Relaxed structures: Fm-3m Ir(110) on Fd-3m YIr2(110)

4 cells of Ir(110) on 1 of YIr2(110), with [1-10] along [1-10]; the film is strained by −2.0% and −2.0% in the plane and +1.5% along its normal. The learned potential PET-MAD placed the film on the substrate, for up to three pairs of terminations. DFT then relaxed up to 6 Å on each side of the interface, with the rest of the substrate held and the rest of the film rigid, and the same atoms of each slab alone.

The interface (Ir56Y10), relaxed in r2SCAN+rVV10:
66
Lattice="5.3129 0 0 0 7.5136 0 0 0 38.4" pbc="T T F"
Y 0.009 2.041 7.186
Y 2.666 7.357 7.187
Ir 1.335 4.7 7.368
Ir 3.994 4.692 7.368
Ir 2.66 2.734 8.331
Ir 0.002 6.661 8.328
Ir 1.332 0.938 9.765
Ir 3.986 0.94 9.766
Y 0.004 3.767 9.839
Y 2.66 5.625 9.839
Ir 2.658 2.808 11.059
Ir 0.001 6.583 11.058
Y 2.656 0 12.417
Y 0 1.878 12.417
Ir 1.328 4.696 12.417
Ir 3.985 4.696 12.417
Ir 2.656 2.818 13.745
Ir 0 6.574 13.745
Ir 1.329 0.939 15.109
Ir 3.984 0.939 15.109
Y 0 3.743 15.109
Y 2.657 5.65 15.11
Ir 2.657 2.768 16.395
Ir 0 6.626 16.395
Ir 1.328 4.696 17.723
Ir 3.986 4.696 17.723
Y 0 2.03 17.942
Y 2.657 7.362 17.945
Ir 2.657 2.789 19.011
Ir 0 6.605 19.011
Ir 1.328 4.698 20.337
Ir 3.985 4.697 20.337
Ir 1.328 0.941 20.367
Ir 3.985 0.941 20.367
Ir 0 2.84 21.7
Ir 2.657 2.827 21.721
Ir 0 6.568 21.721
Ir 2.657 6.555 21.7
Ir 1.328 0.941 23.076
Ir 3.985 0.941 23.076
Ir 1.328 4.698 23.082
Ir 3.985 4.697 23.082
Ir 0 2.819 24.469
Ir 2.657 2.817 24.461
Ir 0 6.579 24.461
Ir 2.657 6.576 24.469
Ir 1.328 0.941 25.845
Ir 3.985 0.941 25.845
Ir 1.328 4.698 25.845
Ir 3.985 4.698 25.845
Ir 0.001 2.819 27.177
Ir 2.657 2.819 27.177
Ir 0.001 6.576 27.177
Ir 2.657 6.576 27.177
Ir 1.329 0.94 28.57
Ir 3.986 0.94 28.57
Ir 1.329 4.697 28.57
Ir 3.986 4.697 28.57
Ir 0.004 2.818 29.977
Ir 2.66 2.818 29.977
Ir 0.004 6.575 29.977
Ir 2.66 6.575 29.977
Ir 1.333 0.939 31.214
Ir 3.99 0.939 31.214
Ir 1.333 4.696 31.214
Ir 3.99 4.696 31.214

The strained slab of Fm-3m Ir(110) alone (Ir36), relaxed in r2SCAN+rVV10:
36
Lattice="5.3129 0 0 0 7.5136 0 0 0 24" pbc="T T F"
Ir 1.331 0.944 6.618
Ir 3.987 0.944 6.618
Ir 1.331 4.701 6.618
Ir 3.987 4.701 6.618
Ir 0.002 2.823 7.865
Ir 2.659 2.823 7.865
Ir 0.002 6.579 7.865
Ir 2.659 6.579 7.865
Ir 1.33 0.945 9.282
Ir 3.986 0.945 9.282
Ir 1.33 4.701 9.282
Ir 3.986 4.701 9.282
Ir 0 2.823 10.643
Ir 2.657 2.823 10.643
Ir 0 6.58 10.643
Ir 2.657 6.58 10.643
Ir 1.328 0.945 12.01
Ir 3.984 0.945 12.01
Ir 1.328 4.702 12.01
Ir 3.984 4.702 12.01
Ir 0 2.823 13.341
Ir 2.657 2.823 13.341
Ir 0 6.58 13.341
Ir 2.657 6.58 13.341
Ir 1.329 0.944 14.735
Ir 3.985 0.944 14.735
Ir 1.329 4.701 14.735
Ir 3.985 4.701 14.735
Ir 0.003 2.822 16.142
Ir 2.66 2.822 16.142
Ir 0.003 6.579 16.142
Ir 2.66 6.579 16.142
Ir 1.333 0.943 17.379
Ir 3.989 0.943 17.379
Ir 1.333 4.7 17.379
Ir 3.989 4.7 17.379

The interface (Ir56Y10), relaxed in r2SCAN+rVV10:
66
Lattice="5.3129 0 0 0 7.5136 0 0 0 38.4" pbc="T T F"
Ir 2.671 2.951 6.636
Y 0.003 3.569 7.604
Y 2.659 5.704 7.718
Ir 1.335 0.931 7.945
Ir 3.989 0.931 7.945
Ir 0.002 6.498 8.954
Ir 2.658 2.82 9.173
Y 5.311 1.883 10.447
Ir 1.316 4.687 10.406
Ir 3.998 4.69 10.399
Y 2.655 7.486 10.449
Ir 0 6.569 11.722
Ir 2.657 2.826 11.78
Ir 1.328 0.939 13.082
Ir 3.985 0.939 13.082
Y 0 3.757 13.082
Y 2.656 5.635 13.082
Ir 2.656 2.818 14.416
Ir 0 6.566 14.41
Y 5.312 1.929 15.695
Y 2.655 7.486 15.74
Ir 1.331 4.7 15.81
Ir 3.98 4.699 15.812
Ir 2.655 2.769 17.006
Ir 5.311 6.65 17.024
Ir 1.278 0.96 18.349
Ir 4.03 0.96 18.349
Y 5.31 3.67 18.534
Y 2.654 5.916 18.671
Ir 2.653 2.883 19.618
Ir 1.321 0.932 20.894
Ir 3.985 0.932 20.894
Ir 1.312 4.726 20.949
Ir 3.993 4.726 20.949
Ir 2.653 6.619 22.234
Ir 2.653 2.845 22.257
Ir 5.309 2.799 22.268
Ir 5.309 6.602 22.253
Ir 1.331 0.965 23.637
Ir 3.974 0.965 23.637
Ir 1.326 4.705 23.653
Ir 3.979 4.705 23.653
Ir 2.652 2.833 25.032
Ir 5.309 2.83 25.029
Ir 2.653 6.595 25.012
Ir 5.309 6.592 25.001
Ir 1.324 0.957 26.404
Ir 3.981 0.957 26.404
Ir 1.324 4.714 26.404
Ir 3.981 4.714 26.404
Ir 2.653 2.836 27.736
Ir 5.31 2.836 27.736
Ir 2.653 6.592 27.736
Ir 5.31 6.592 27.736
Ir 1.325 0.957 29.13
Ir 3.982 0.957 29.13
Ir 1.325 4.714 29.13
Ir 3.982 4.714 29.13
Ir 0 2.835 30.537
Ir 2.656 2.835 30.537
Ir 0 6.592 30.537
Ir 2.656 6.592 30.537
Ir 1.329 0.956 31.774
Ir 3.986 0.956 31.774
Ir 1.329 4.713 31.774
Ir 3.986 4.713 31.774

The interface (Ir56Y10), relaxed in r2SCAN+rVV10:
66
Lattice="5.3129 0 0 0 7.5136 0 0 0 38.4" pbc="T T F"
Ir 2.666 2.931 6.968
Ir 0.011 6.468 6.965
Y 0.003 3.662 7.93
Y 2.659 5.728 7.93
Ir 1.336 0.942 8.171
Ir 3.987 0.936 8.166
Ir 2.658 2.835 9.499
Ir 0 6.557 9.496
Y 5.311 1.878 10.761
Ir 1.327 4.693 10.768
Ir 3.988 4.697 10.766
Y 2.656 7.51 10.76
Ir 2.656 2.818 12.143
Ir 0 6.574 12.143
Ir 1.328 0.939 13.471
Ir 3.985 0.939 13.471
Y 0 3.757 13.471
Y 2.656 5.635 13.471
Ir 2.658 2.742 14.863
Ir 0.001 6.651 14.862
Ir 1.329 4.697 16.048
Ir 3.986 4.698 16.048
Y 2.658 0.047 16.186
Y 0.002 1.833 16.186
Ir 2.658 2.747 17.512
Ir 0.001 6.647 17.512
Y 5.311 3.931 18.513
Y 2.655 5.462 18.514
Ir 1.337 0.94 19.045
Ir 3.993 0.944 19.046
Ir 2.663 2.884 20.317
Ir 0.007 6.511 20.315
Ir 0.009 2.702 20.715
Ir 2.666 6.698 20.713
Ir 1.338 4.7 21.843
Ir 3.993 4.699 21.843
Ir 1.337 0.941 21.976
Ir 3.993 0.943 21.976
Ir 2.665 2.829 23.249
Ir 0.009 6.568 23.249
Ir 0.009 2.825 23.337
Ir 2.666 6.574 23.336
Ir 1.337 4.699 24.649
Ir 3.993 4.699 24.649
Ir 1.337 0.942 24.67
Ir 3.994 0.942 24.67
Ir 0.009 2.821 26.049
Ir 2.665 2.821 26.049
Ir 0.009 6.577 26.049
Ir 2.665 6.577 26.049
Ir 1.338 0.942 27.381
Ir 3.994 0.942 27.381
Ir 1.338 4.699 27.381
Ir 3.994 4.699 27.381
Ir 0.01 2.82 28.774
Ir 2.666 2.82 28.774
Ir 0.01 6.577 28.774
Ir 2.666 6.577 28.774
Ir 1.341 0.941 30.181
Ir 3.997 0.941 30.181
Ir 1.341 4.698 30.181
Ir 3.997 4.698 30.181
Ir 0.014 2.819 31.419
Ir 2.67 2.819 31.419
Ir 0.014 6.576 31.419
Ir 2.67 6.576 31.419
